Relaxed point defects in In2SnO5 (C2/c)

Each is one defect in a periodic cell, named by the atoms that it adds and removes. Nearby atoms may have rearranged, and its site needn't be the most stable one. Unless it was free, the lattice is the bulk crystal's, which may come from another functional.

One interstitial In atom (In21O50Sn10, charge +1), loosely relaxed in r2SCAN:
81
Lattice="-5.482 8.1305 -0.0189 8.2125 0 6.9526 8.2336 2.7102 -6.8958" pbc="T T T"
O 7.297 4.536 -6.589
In 3.619 8.097 -5.271
O 2.109 9.806 -5.21
In 6.041 5.369 -5.102
O 5.345 3.508 -4.453
O 5.269 9.037 -4.497
O 7.91 4.538 -3.802
O 2.514 7.171 -3.717
Sn 6.94 2.711 -3.469
Sn 1.457 5.41 -3.467
Sn 6.622 8.159 -3.357
O 5.836 6.325 -3.175
O 11.418 3.619 -3.145
O 0.454 9.061 -3.124
O 2.988 4.53 -2.507
O 3.029 10.021 -2.498
O 8.38 7.39 -2.296
In 2.29 2.678 -1.831
In 13.241 2.767 -1.822
O 6.259 3.741 -1.77
In 7.754 5.392 -1.8
In 2.334 8.15 -1.832
In 4.648 5.401 -1.709
O 0.762 6.459 -1.731
O 11.655 6.467 -1.708
In -0.811 8.099 -1.7
O 6.133 9.193 -1.692
In 10.141 2.754 -1.583
In 10.168 8.131 -1.255
O 3.977 1.826 -1.023
O -1.559 4.587 -0.987
O 9.474 4.642 -0.981
O 9.402 10.043 -0.951
O 3.942 7.231 -0.891
O 1.033 3.65 -0.381
O 1.091 9.065 -0.379
O 12.017 3.609 -0.303
O 6.525 6.32 -0.305
Sn 5.559 2.691 -0.081
Sn 0.036 5.43 -0.091
Sn 5.526 8.124 0.037
O 4.477 4.39 0.139
Sn 11.055 5.378 0.057
O -0.886 7.234 0.332
O 9.999 1.777 0.361
O 10.017 7.126 0.544
O 1.631 0.811 0.89
O 7.112 3.507 0.96
O 1.649 6.24 1.031
O 12.622 6.263 0.993
O 7.112 8.962 0.974
In 0.888 2.629 1.509
In 3.588 5.506 1.57
In 0.86 8.238 1.554
O 4.796 1.727 1.691
In 11.862 2.681 1.676
In 6.552 5.383 1.653
In -2.192 8.164 1.741
O 10.338 4.374 1.755
O -0.522 4.51 1.811
O 4.933 7.132 1.782
In 8.785 2.678 1.862
In 8.743 8.165 1.914
O 2.48 3.69 2.431
O 2.56 8.931 2.451
O 8.081 6.305 2.592
In 1.198 5.407 2.937
O 5.113 4.542 3.042
O 10.606 1.766 3.159
O -0.229 7.082 3.158
Sn 4.109 2.75 3.429
Sn 4.107 8.125 3.486
O 3.011 6.313 3.738
O 8.578 3.671 3.756
O 5.696 1.929 4.415
O 5.647 7.284 4.51
In 4.982 5.389 5.081
O 8.895 1.04 5.195
In 7.393 2.737 5.258
O 3.722 6.319 6.587
Sn 8.232 0.013 6.925

One interstitial In atom (In21O50Sn10, charge +2, atomic moments summing to 0.8 μB), loosely relaxed in r2SCAN:
81
Lattice="-5.482 8.1305 -0.0189 8.2125 0 6.9526 8.2336 2.7102 -6.8958" pbc="T T T"
O 7.293 4.538 -6.592
In 3.616 8.1 -5.272
O 2.107 9.811 -5.216
In 6.034 5.368 -5.099
O 5.343 3.505 -4.462
O 5.274 9.036 -4.511
O 7.905 4.545 -3.809
O 2.51 7.175 -3.717
Sn 6.932 2.713 -3.474
Sn 1.462 5.412 -3.468
Sn 6.616 8.167 -3.359
O 11.417 3.618 -3.153
O 5.845 6.335 -3.168
O 0.456 9.061 -3.124
O 8.507 1.894 -2.485
O 2.994 4.54 -2.501
O 8.39 7.402 -2.302
In 2.294 2.688 -1.834
In 13.234 2.765 -1.819
O 6.25 3.748 -1.774
In 7.754 5.398 -1.811
In 2.329 8.156 -1.829
In 4.654 5.409 -1.693
O 0.767 6.464 -1.732
O 11.655 6.468 -1.708
In -0.819 8.107 -1.708
O 6.136 9.197 -1.696
In 10.136 2.756 -1.584
In 10.177 8.135 -1.255
O 3.976 1.834 -1.024
O -1.552 4.586 -0.981
O 9.477 4.652 -1.002
O 9.408 10.044 -0.967
O 3.933 7.234 -0.873
O 1.033 3.659 -0.376
O 1.092 9.074 -0.37
O 12.009 3.609 -0.303
O 6.517 6.318 -0.325
Sn 5.557 2.695 -0.079
Sn 0.04 5.436 -0.094
Sn 5.526 8.123 0.042
Sn 11.047 5.378 0.06
O 4.478 4.387 0.157
O -0.884 7.233 0.325
O 10.005 1.778 0.361
O 10.014 7.126 0.535
O 1.63 0.815 0.887
O 7.108 3.505 0.968
O 1.655 6.239 1.036
O 12.619 6.263 0.992
O 7.115 8.952 0.974
In 0.884 2.627 1.502
In 6.548 5.381 1.65
In 3.592 5.492 1.593
In 0.864 8.235 1.552
O 4.794 1.719 1.693
In 11.86 2.675 1.674
In -2.192 8.163 1.729
O 10.327 4.373 1.753
O -0.521 4.513 1.814
O 4.953 7.108 1.796
In 8.784 2.675 1.864
In 8.745 8.154 1.919
O 2.48 3.691 2.428
O 2.565 8.919 2.451
O 8.079 6.297 2.594
In 1.185 5.404 2.927
O 5.119 4.526 3.057
O 10.603 1.761 3.153
O -0.227 7.081 3.154
Sn 4.11 2.744 3.433
Sn 4.111 8.124 3.487
O 3.009 6.291 3.722
O 8.597 3.665 3.773
O 5.691 1.928 4.426
O 5.634 7.287 4.531
In 4.991 5.382 5.086
O 8.903 1.036 5.199
In 7.391 2.734 5.26
O 3.723 6.322 6.585
Sn 8.23 0.016 6.923

O in place of one Sn atom (In20O51Sn9, charge +2, atomic moments summing to 1.7 μB), loosely relaxed in r2SCAN:
80
Lattice="-5.482 8.1305 -0.0189 8.2125 0 6.9526 8.2336 2.7102 -6.8958" pbc="T T T"
O 7.266 4.664 -6.518
O 1.944 9.832 -5.368
In 3.612 8.108 -5.23
In 5.986 5.487 -5.037
O 5.296 3.57 -4.488
O 5.303 8.974 -4.453
O 7.896 4.466 -3.774
O 2.297 7.26 -3.82
Sn 6.774 2.769 -3.396
Sn 6.894 8.162 -3.429
O 0.329 9.092 -3.181
O 11.321 3.607 -3.109
O 5.909 6.367 -3.086
O 2.926 9.991 -2.619
O 2.968 4.639 -2.48
O 8.444 7.391 -2.366
In 2.266 2.765 -1.865
In 13.136 2.745 -1.77
In 7.739 5.48 -1.834
In 2.216 8.151 -1.841
O 6.137 3.751 -1.696
O 11.659 6.441 -1.696
O 0.692 6.459 -1.74
O 6.166 9.195 -1.717
In 10.038 2.715 -1.622
In 4.637 5.454 -1.584
In -0.845 8.137 -1.605
In 10.174 8.151 -1.583
O -1.531 4.591 -0.984
O 9.385 4.603 -0.971
O 3.912 7.34 -1.028
O 3.852 1.854 -0.892
O 9.247 9.906 -0.549
O 1.006 3.629 -0.345
O 11.942 3.635 -0.279
O 6.462 6.347 -0.336
O 0.994 9.061 -0.346
Sn 5.47 2.7 0.042
Sn 0.034 5.42 0.014
Sn 10.955 5.417 0.038
Sn 5.461 8.14 -0.007
O 9.915 1.779 0.33
O 4.472 4.482 0.349
O 10.186 10.508 0.316
O -0.944 7.2 0.351
O 9.984 7.225 0.377
O 1.891 0.927 0.594
O 7.053 3.505 1.009
O 1.607 6.252 0.99
O 12.509 6.254 1.049
O 6.997 8.934 1.033
In 0.846 2.609 1.557
In 6.316 5.376 1.588
In 0.915 8.12 1.64
In 11.82 2.707 1.66
O 4.783 7.065 1.716
O 4.838 1.655 1.776
O -0.657 4.412 1.755
O 10.27 4.394 1.767
In -2.159 8.108 1.83
In 8.743 2.711 1.859
In 3.226 5.353 1.867
In 8.638 8.038 1.864
O 2.503 3.464 2.467
O 7.979 6.177 2.5
O 8.045 0.845 2.58
O 5.084 4.458 3.104
O 10.629 1.77 3.158
O -0.303 7.225 3.192
Sn 4.186 8.087 3.416
Sn 4.087 2.68 3.474
Sn 9.579 5.417 3.494
O 8.613 3.614 3.831
O 3.108 6.358 3.81
O 5.659 1.881 4.523
O 5.686 7.297 4.503
In 5.054 5.366 5.018
O 8.908 1.121 5.09
In 7.362 2.717 5.322
O 3.755 6.1 6.571

O in place of one Sn atom (In20O51Sn9, charge -2), loosely relaxed in r2SCAN:
80
Lattice="-5.482 8.1305 -0.0189 8.2125 0 6.9526 8.2336 2.7102 -6.8958" pbc="T T T"
O 4.325 6.263 -5.869
In 3.597 8.24 -5.347
In 6.004 5.424 -5.018
O 2.023 9.61 -4.977
O 5.294 3.539 -4.394
O 5.347 8.924 -4.433
O 7.85 4.497 -3.838
O 2.464 7.142 -3.743
Sn 1.428 5.412 -3.464
Sn 6.885 2.664 -3.448
Sn 6.921 8.151 -3.424
O 11.349 3.631 -3.106
O 5.94 6.354 -3.054
O 0.366 9.01 -3.026
O 2.947 4.568 -2.387
O 8.42 1.916 -2.337
O 8.496 7.451 -2.321
In 2.267 2.652 -1.822
In 13.153 2.813 -1.845
In 7.765 5.496 -1.845
In 2.231 8.126 -1.843
O 6.227 3.764 -1.716
O 0.696 6.408 -1.72
O 11.684 6.393 -1.711
O 6.196 9.182 -1.705
In 10.12 2.743 -1.58
In 4.654 5.412 -1.59
In -0.875 8.101 -1.583
In 10.2 8.368 -1.414
O 4.001 1.912 -1.026
O -1.526 4.492 -1.011
O 9.397 4.622 -0.967
O 3.93 7.303 -0.984
O 9.108 10.146 -0.54
O 0.936 3.536 -0.335
O 11.934 3.659 -0.321
O 6.489 6.336 -0.311
O 1.025 9.031 -0.309
Sn 5.534 2.707 0.01
O 15.537 3.041 0.047
Sn 0.019 5.347 -0.007
Sn 10.979 5.468 0.031
Sn 5.489 8.125 0.021
O 14.896 4.35 0.069
O 9.996 1.789 0.342
O -0.967 7.142 0.347
O 4.509 4.488 0.371
O 9.931 7.194 0.373
O 1.723 0.867 0.828
O 7.077 3.534 1.031
O 1.574 6.2 0.981
O 7.04 8.906 1.046
In 0.972 2.552 1.586
In 11.875 2.701 1.617
In 0.87 8.099 1.618
O 4.81 1.679 1.717
O -0.651 4.323 1.749
O 10.324 4.399 1.75
In 6.359 5.418 1.661
O 4.8 7.088 1.75
In 8.785 2.698 1.848
In -2.27 8.115 1.774
In 3.259 5.436 1.883
In 8.742 8.126 1.921
O 2.586 8.932 2.369
O 2.537 3.557 2.479
O 8.057 6.233 2.487
O 10.647 1.808 3.09
O 5.088 4.534 3.15
O -0.314 7.217 3.154
Sn 4.107 2.724 3.435
Sn 4.118 8.156 3.499
O 8.589 3.687 3.739
O 3.007 6.428 3.784
O 5.722 1.882 4.32
O 5.714 7.259 4.421
O 8.973 1.175 5.05
In 7.443 2.641 5.19
In 5.003 5.383 5.151
O 3.751 6.214 6.529

O in place of one Sn atom (In20O51Sn9, charge -4), loosely relaxed in r2SCAN:
80
Lattice="-5.482 8.1305 -0.0189 8.2125 0 6.9526 8.2336 2.7102 -6.8958" pbc="T T T"
O 7.231 4.69 -6.441
O 4.286 6.317 -5.851
In 3.611 8.321 -5.363
In 6.003 5.519 -5.066
O 2.056 9.709 -5.024
O 5.288 3.605 -4.36
O 5.336 8.935 -4.39
O 2.434 7.191 -3.787
O 7.975 4.473 -3.7
Sn 6.902 2.725 -3.464
Sn 1.401 5.45 -3.474
Sn 6.934 8.163 -3.408
O 11.386 3.608 -3.05
O 5.966 6.348 -3.07
O 0.37 9.058 -3.073
O 8.422 1.921 -2.353
O 2.971 4.625 -2.439
O 8.516 7.45 -2.347
In 2.272 2.719 -1.863
In 2.216 8.145 -1.886
In 13.179 2.771 -1.792
In 7.8 5.523 -1.838
O 6.227 3.772 -1.695
O 11.67 6.385 -1.723
O 0.7 6.451 -1.735
O 6.124 9.164 -1.704
In 10.108 2.757 -1.569
In 4.677 5.416 -1.612
In -0.872 8.137 -1.615
In 10.201 8.405 -1.424
O 9.626 10.403 -1.064
O 4.002 1.94 -1.031
O -1.462 4.533 -1.047
O 3.906 7.299 -1.022
O 9.396 4.622 -0.913
O 1.107 3.646 -0.314
O 11.945 3.68 -0.278
O 6.48 6.36 -0.326
O 1.052 9.067 -0.317
O 8.51 9.714 -0.193
Sn 5.547 2.726 0.02
Sn 0.049 5.364 0.009
Sn 10.983 5.488 0.047
Sn 5.431 8.129 0.017
O 9.946 1.802 0.347
O -0.922 7.182 0.322
O 9.929 7.206 0.346
O 4.519 4.498 0.357
O 1.817 0.73 0.836
O 7.09 3.569 1.049
O 1.623 6.252 0.955
O 6.838 8.793 1.28
In 0.871 2.377 1.45
In 11.919 2.7 1.624
In 0.902 8.112 1.607
In 6.345 5.463 1.661
O 4.728 7.06 1.722
O 4.88 1.692 1.753
O 10.318 4.418 1.766
O -0.646 4.484 1.776
In -2.179 8.096 1.833
In 8.751 8.22 1.812
In 8.791 2.736 1.915
In 3.216 5.342 1.883
O 2.517 3.434 2.411
O 8.066 6.282 2.439
O 2.576 8.964 2.422
O 10.622 1.84 3.086
O 5.079 4.514 3.124
O -0.339 7.253 3.135
Sn 4.094 2.704 3.457
Sn 4.118 8.143 3.498
O 3.051 6.389 3.748
O 8.591 3.698 3.822
O 5.738 7.252 4.382
O 5.688 1.934 4.463
O 9.036 1.168 5.085
In 5.042 5.347 5.117
In 7.439 2.522 5.422
O 3.804 6.151 6.498

O in place of one Sn atom (In20O51Sn9, charge +1, atomic moments summing to 2.5 μB), loosely relaxed in r2SCAN:
80
Lattice="-5.482 8.1305 -0.0189 8.2125 0 6.9526 8.2336 2.7102 -6.8958" pbc="T T T"
O 7.224 4.688 -6.516
In 3.628 8.123 -5.38
O 1.908 9.856 -5.353
In 5.978 5.49 -5.027
O 5.276 3.576 -4.442
O 5.302 8.945 -4.449
O 2.332 7.263 -3.865
O 7.895 4.471 -3.765
Sn 6.776 2.777 -3.381
Sn 6.909 8.159 -3.427
O 0.36 9.081 -3.177
O 11.318 3.591 -3.118
O 5.935 6.362 -3.069
O 2.934 9.999 -2.626
O 2.985 4.647 -2.483
O 8.475 7.43 -2.338
In 2.289 2.77 -1.861
In 2.232 8.149 -1.878
In 13.128 2.753 -1.795
In 7.763 5.51 -1.826
O 6.179 3.769 -1.673
O 11.635 6.39 -1.705
O 0.713 6.466 -1.75
O 6.173 9.19 -1.712
In 10.043 2.7 -1.621
In 4.655 5.451 -1.572
In -0.848 8.132 -1.628
In 10.237 8.184 -1.504
O 3.936 1.892 -0.989
O -1.513 4.599 -1.002
O 9.369 4.572 -0.958
O 3.922 7.34 -1.04
O 9.177 9.913 -0.525
O 1.037 3.634 -0.342
O 11.933 3.612 -0.285
O 6.473 6.348 -0.308
O 1.033 9.066 -0.347
Sn 5.488 2.697 0.042
Sn 0.04 5.414 0.007
Sn 10.944 5.399 0.032
Sn 5.462 8.135 0.004
O 9.91 1.77 0.334
O -0.936 7.207 0.334
O 10.115 10.561 0.33
O 4.479 4.478 0.362
O 9.932 7.175 0.38
O 1.879 0.93 0.597
O 1.609 6.254 0.976
O 7.039 3.504 1.056
O 12.497 6.208 1.051
O 6.99 8.924 1.061
In 0.812 2.587 1.535
In 6.298 5.381 1.633
In 0.909 8.122 1.629
In 11.825 2.703 1.664
O 4.76 7.06 1.709
O 4.813 1.647 1.759
O -0.656 4.428 1.753
O 10.27 4.372 1.768
In -2.186 8.079 1.813
In 8.741 2.697 1.877
In 3.204 5.334 1.88
In 8.652 8.029 1.864
O 2.495 3.428 2.432
O 7.986 6.17 2.509
O 8.032 0.84 2.586
O 10.611 1.77 3.155
O 5.048 4.483 3.151
O -0.305 7.225 3.181
Sn 4.173 8.074 3.426
Sn 4.077 2.679 3.473
Sn 9.6 5.423 3.484
O 8.627 3.614 3.845
O 3.056 6.374 3.785
O 5.721 7.272 4.431
O 5.669 1.878 4.502
O 8.947 1.122 5.11
In 5.011 5.394 5.117
In 7.362 2.714 5.338
O 3.756 6.202 6.545

O in place of one Sn atom (In20O51Sn9, charge -1, atomic moments summing to 0.9 μB), loosely relaxed in r2SCAN:
80
Lattice="-5.482 8.1305 -0.0189 8.2125 0 6.9526 8.2336 2.7102 -6.8958" pbc="T T T"
O 4.337 6.257 -5.866
In 3.599 8.249 -5.366
O 1.988 9.67 -5.046
In 5.981 5.465 -4.94
O 5.304 3.549 -4.434
O 5.343 8.927 -4.443
O 7.811 4.522 -3.829
O 2.434 7.187 -3.767
Sn 1.429 5.426 -3.468
Sn 6.863 2.693 -3.436
Sn 6.917 8.16 -3.42
O 11.363 3.627 -3.094
O 0.367 9.037 -3.053
O 5.925 6.38 -3.008
O 8.425 1.911 -2.401
O 2.957 4.578 -2.406
O 8.492 7.429 -2.341
In 13.103 2.813 -1.87
In 2.27 2.666 -1.819
In 7.75 5.499 -1.816
In 2.236 8.136 -1.845
O 6.201 3.762 -1.711
O 0.697 6.41 -1.723
O 11.676 6.381 -1.712
O 6.187 9.188 -1.711
In 10.099 2.743 -1.584
In 4.639 5.426 -1.555
In -0.859 8.114 -1.59
In 10.248 8.232 -1.486
O 3.977 1.898 -0.991
O -1.526 4.469 -0.993
O 9.397 4.622 -0.968
O 3.92 7.317 -0.966
O 9.245 10.16 -0.708
O 0.927 3.531 -0.328
O 11.95 3.65 -0.304
O 6.486 6.348 -0.293
O 1.022 9.036 -0.319
Sn 5.523 2.707 0.023
O 15.599 2.919 0.013
Sn 0.018 5.348 -0.007
Sn 10.988 5.452 0.042
Sn 5.492 8.138 0.027
O 15.029 4.176 0.11
O 9.985 1.795 0.342
O -0.972 7.142 0.339
O 4.505 4.489 0.382
O 9.929 7.181 0.376
O 1.666 0.851 0.912
O 7.076 3.539 1.021
O 1.568 6.195 0.984
O 7.072 8.946 1.002
In 0.964 2.578 1.614
In 11.856 2.706 1.636
In 0.876 8.096 1.613
O 4.821 1.678 1.736
In 6.358 5.415 1.663
In 8.776 2.702 1.845
O -0.676 4.315 1.75
O 10.325 4.403 1.753
O 4.81 7.104 1.757
In -2.268 8.117 1.766
In 3.263 5.447 1.879
In 8.731 8.114 1.913
O 2.573 8.945 2.395
O 2.541 3.573 2.489
O 8.042 6.238 2.503
O 10.647 1.798 3.105
O 5.102 4.534 3.161
O -0.302 7.21 3.158
Sn 4.108 2.729 3.438
Sn 4.112 8.156 3.502
O 8.595 3.696 3.733
O 3.014 6.43 3.768
O 5.707 1.899 4.381
O 5.701 7.29 4.455
O 8.951 1.188 5.065
In 5.042 5.393 5.141
In 7.447 2.66 5.169
O 3.736 6.156 6.503

O in place of one Sn atom (In20O51Sn9, charge -3, atomic moments summing to 0.9 μB), loosely relaxed in r2SCAN:
80
Lattice="-5.482 8.1305 -0.0189 8.2125 0 6.9526 8.2336 2.7102 -6.8958" pbc="T T T"
O 7.217 4.653 -6.469
O 4.272 6.306 -5.841
In 3.575 8.295 -5.358
In 6.008 5.51 -5.082
O 1.981 9.699 -5.071
O 5.284 3.612 -4.355
O 5.299 8.956 -4.384
O 2.401 7.177 -3.778
O 7.974 4.462 -3.717
Sn 6.887 2.717 -3.465
Sn 1.395 5.411 -3.43
Sn 6.914 8.171 -3.413
O 11.338 3.633 -3.063
O 5.963 6.352 -3.075
O 0.377 9.047 -3.045
O 8.43 1.885 -2.408
O 2.966 4.592 -2.416
O 8.487 7.456 -2.322
In 2.223 8.129 -1.854
In 2.266 2.677 -1.8
In 13.083 2.844 -1.848
In 7.789 5.508 -1.841
O 6.249 3.779 -1.693
O 0.702 6.447 -1.714
O 11.647 6.38 -1.711
O 6.179 9.201 -1.685
In 10.07 2.743 -1.561
In 4.675 5.414 -1.618
In -0.87 8.139 -1.583
In 10.267 8.219 -1.493
O 9.66 10.371 -1.268
O 4.049 1.962 -1.067
O -1.471 4.547 -1.02
O 3.944 7.313 -1.027
O 9.393 4.613 -0.913
O 1.087 3.657 -0.306
O 11.953 3.667 -0.252
O 6.496 6.365 -0.316
O 1.063 9.068 -0.305
O 8.796 9.869 -0.278
Sn 5.56 2.728 0.021
Sn 0.05 5.376 0.026
Sn 5.467 8.136 0.037
Sn 10.967 5.462 0.074
O -0.927 7.187 0.346
O 9.95 1.792 0.356
O 4.531 4.504 0.36
O 9.903 7.184 0.365
O 1.928 0.868 0.716
O 7.099 3.558 1.049
O 1.62 6.269 0.961
O 6.976 8.886 1.149
In 0.858 2.391 1.451
In 0.884 8.122 1.617
In 11.884 2.715 1.683
In 6.339 5.438 1.651
O 4.774 7.085 1.738
O 4.872 1.706 1.755
O 10.304 4.396 1.787
O -0.661 4.484 1.781
In -2.218 8.107 1.82
In 8.776 2.709 1.927
In 3.223 5.364 1.856
In 8.744 8.122 1.923
O 2.485 3.479 2.431
O 2.567 8.945 2.434
O 8.036 6.227 2.499
O 10.624 1.809 3.114
O 5.077 4.521 3.136
O -0.354 7.261 3.146
Sn 4.072 2.73 3.432
Sn 4.109 8.136 3.513
O 3.06 6.37 3.739
O 8.581 3.669 3.835
O 5.731 7.271 4.417
O 5.659 1.96 4.467
O 8.996 1.161 5.088
In 5.062 5.37 5.123
In 7.426 2.563 5.41
O 3.765 6.138 6.494

O in place of one Sn atom (In20O51Sn9, charge +3, atomic moments summing to 0.8 μB), loosely relaxed in r2SCAN:
80
Lattice="-5.482 8.1305 -0.0189 8.2125 0 6.9526 8.2336 2.7102 -6.8958" pbc="T T T"
In 3.665 8.111 -5.23
O 2.087 9.698 -4.997
In 5.975 5.465 -4.926
O 5.33 3.533 -4.501
O 5.343 8.973 -4.45
O 7.829 4.494 -3.857
O 2.373 7.243 -3.774
Sn 1.414 5.436 -3.465
Sn 6.788 2.731 -3.357
Sn 6.9 8.162 -3.423
O 11.313 3.643 -3.126
O 0.324 9.071 -3.094
O 5.905 6.385 -3.023
O 8.403 1.895 -2.458
O 2.971 4.629 -2.436
O 8.456 7.384 -2.379
In 2.281 2.748 -1.864
In 13.073 2.798 -1.861
In 7.726 5.479 -1.808
In 2.233 8.135 -1.802
O 6.151 3.768 -1.694
O 0.692 6.419 -1.727
O 11.673 6.447 -1.715
O 6.176 9.2 -1.726
In 10.069 2.744 -1.587
In -0.848 8.123 -1.574
In 10.195 8.148 -1.637
In 4.626 5.467 -1.539
O -1.562 4.519 -0.955
O 9.402 4.647 -0.976
O 3.922 7.346 -0.953
O 3.846 1.847 -0.86
O 9.294 10.125 -0.743
O 0.875 3.484 -0.344
O 11.938 3.65 -0.311
O 6.489 6.354 -0.307
O 0.996 9.042 -0.317
Sn 5.483 2.696 0.048
O 15.585 2.816 0.028
Sn 0.014 5.377 -0.003
Sn 10.995 5.441 0.028
Sn 5.518 8.156 -0.001
O 15.11 4.05 0.124
O -0.965 7.155 0.347
O 9.981 1.796 0.359
O 4.498 4.483 0.37
O 10.07 7.302 0.36
O 1.767 0.91 0.718
O 7.066 3.516 1.001
O 1.575 6.198 0.998
O 7.102 8.974 0.974
O 12.571 6.235 1.051
In 11.835 2.71 1.633
In 6.369 5.394 1.62
In 0.925 8.102 1.638
In 0.914 2.681 1.652
O -0.68 4.315 1.746
O 4.844 7.094 1.735
O 4.833 1.659 1.768
In 8.765 2.73 1.826
O 10.316 4.42 1.753
In 3.277 5.42 1.846
In -2.153 8.116 1.815
In 8.708 8.1 1.908
O 2.546 3.55 2.482
O 8.048 6.221 2.476
O 8.07 0.855 2.552
O 5.126 4.497 3.13
O 10.683 1.771 3.164
O -0.303 7.214 3.159
Sn 4.112 2.719 3.446
Sn 4.216 8.107 3.418
O 8.65 3.647 3.77
O 3.103 6.39 3.784
O 5.677 1.899 4.448
O 5.649 7.303 4.582
O 8.874 1.144 5.03
In 5.034 5.366 5.077
In 7.374 2.756 5.172
O 3.7 6.158 6.584

O in place of one In atom (In19O51Sn10, charge +1, atomic moments summing to 1.7 μB), loosely relaxed in r2SCAN:
80
Lattice="-5.482 8.1305 -0.0189 8.2125 0 6.9526 8.2336 2.7102 -6.8958" pbc="T T T"
O 7.085 4.413 -6.71
In 3.65 8.105 -5.295
O 2.1 9.854 -5.172
In 6.157 5.414 -5.093
O 5.281 3.553 -4.429
O 5.204 9.053 -4.335
O 2.369 7.202 -3.795
O 7.75 4.475 -3.748
Sn 6.819 2.694 -3.414
Sn 1.371 5.415 -3.446
Sn 6.816 8.135 -3.447
O 11.32 3.654 -3.08
O 5.856 6.335 -3.104
O 0.377 9.031 -3.138
O 8.412 7.293 -2.503
O 8.393 1.903 -2.389
O 2.91 4.587 -2.403
In 2.273 2.669 -1.847
In 7.719 5.429 -1.838
O 11.616 6.441 -1.758
In 2.242 8.13 -1.826
In 13.204 2.686 -1.742
O 6.148 3.73 -1.677
O 0.674 6.437 -1.705
O 6.176 9.16 -1.7
In 10.09 2.73 -1.57
In 4.632 5.42 -1.622
In -0.854 8.11 -1.647
In 10.051 8.103 -1.634
O 3.922 1.848 -0.965
O 3.911 7.292 -0.958
O 9.394 9.95 -0.962
O 9.397 4.628 -0.938
O 0.886 3.647 -0.497
O 11.941 3.623 -0.31
O 6.479 6.327 -0.315
O 1.005 9.03 -0.313
Sn 5.486 2.684 0.028
Sn -0.099 5.414 0.032
Sn 5.496 8.122 0.016
Sn 16.37 2.732 0.062
Sn 10.986 5.419 0.061
O 4.447 4.465 0.338
O -1.023 7.239 0.329
O 9.982 1.777 0.379
O 10.049 7.257 0.354
O 1.518 6.166 1.034
O 12.584 6.23 1.012
O 7.067 8.941 1.019
O 1.713 1.211 1.076
O 7.027 3.5 1.07
In 6.343 5.398 1.632
In 0.883 8.09 1.632
O 1.369 2.439 1.722
In 11.84 2.701 1.666
O -0.923 4.527 1.664
O 4.797 7.076 1.743
O 4.82 1.651 1.768
O 10.29 4.385 1.782
In 3.264 5.449 1.784
In 8.747 2.68 1.861
In -2.155 8.102 1.894
In 8.755 8.11 1.859
O 2.468 3.173 2.118
O 8.031 6.223 2.47
O 2.557 8.923 2.487
O 4.919 4.463 3.047
O -0.393 7.222 3.141
O 10.595 1.768 3.161
Sn 4.171 2.63 3.507
Sn 4.121 8.117 3.482
O 8.583 3.622 3.806
O 3.095 6.31 3.802
O 5.694 7.267 4.422
O 5.719 1.827 4.461
In 4.894 5.447 5.1
O 8.955 1.002 5.269
In 7.352 2.731 5.307
O 6.602 4.623 5.857
O 3.871 6.521 6.709

O in place of one In atom (In19O51Sn10, charge -1), loosely relaxed in r2SCAN:
80
Lattice="-5.482 8.1305 -0.0189 8.2125 0 6.9526 8.2336 2.7102 -6.8958" pbc="T T T"
Sn 8.19 2.797 -6.844
O 6.979 4.379 -6.738
In 3.663 8.106 -5.3
O 2.103 9.849 -5.163
In 6.204 5.401 -5.068
O 5.245 3.551 -4.419
O 5.185 9.082 -4.31
O 7.718 4.438 -3.752
O 2.367 7.204 -3.808
Sn 6.799 2.708 -3.407
Sn 6.815 8.166 -3.438
O 11.389 3.624 -3.061
O 5.842 6.378 -3.095
O 0.37 9.034 -3.138
O 8.417 7.321 -2.484
O 8.384 1.91 -2.367
O 2.921 4.597 -2.447
In 7.72 5.425 -1.896
In 2.219 2.722 -1.754
O 11.616 6.463 -1.752
In 2.239 8.127 -1.841
In 13.237 2.744 -1.746
O 6.116 3.726 -1.67
O 0.682 6.458 -1.725
O 6.187 9.179 -1.682
In 10.106 2.735 -1.59
In 4.63 5.423 -1.641
In -0.849 8.098 -1.628
In 10.06 8.145 -1.608
O 3.919 1.852 -0.988
O 9.409 4.642 -0.97
O 3.916 7.301 -0.97
O 9.411 9.985 -0.939
O 0.835 3.631 -0.505
O 11.939 3.626 -0.304
O 6.503 6.344 -0.325
O 1.003 9.029 -0.331
Sn 5.474 2.684 0.017
Sn -0.052 5.346 0.032
Sn 5.498 8.126 0.015
Sn 10.999 5.427 0.051
O 4.474 4.494 0.331
O -1 7.208 0.34
O 9.975 1.783 0.375
O 10.043 7.255 0.357
O 1.727 1.199 1.031
O 7.024 3.509 1.033
O 1.543 6.179 1.015
O 12.592 6.226 1.029
O 7.052 8.947 1.042
In 6.343 5.407 1.615
In 0.866 8.079 1.615
In 11.815 2.712 1.684
O -0.946 4.559 1.688
O 4.79 7.089 1.74
O 4.854 1.633 1.751
O 10.275 4.402 1.756
In 3.246 5.396 1.799
In 8.729 2.687 1.853
In -2.197 8.126 1.852
In 8.764 8.131 1.857
O 1.495 2.308 2.049
O 2.637 3.209 2.093
O 8.024 6.249 2.458
O 2.549 8.917 2.462
O 4.968 4.496 3.059
O 10.563 1.807 3.192
O -0.364 7.223 3.155
Sn 4.155 2.658 3.473
Sn 9.564 5.407 3.502
Sn 4.114 8.139 3.479
O 8.514 3.654 3.728
O 3.092 6.32 3.793
O 5.724 1.89 4.442
O 5.687 7.291 4.425
In 4.893 5.462 5.09
O 8.94 0.996 5.26
In 7.37 2.775 5.332
O 6.581 4.66 5.867
O 3.843 6.516 6.695
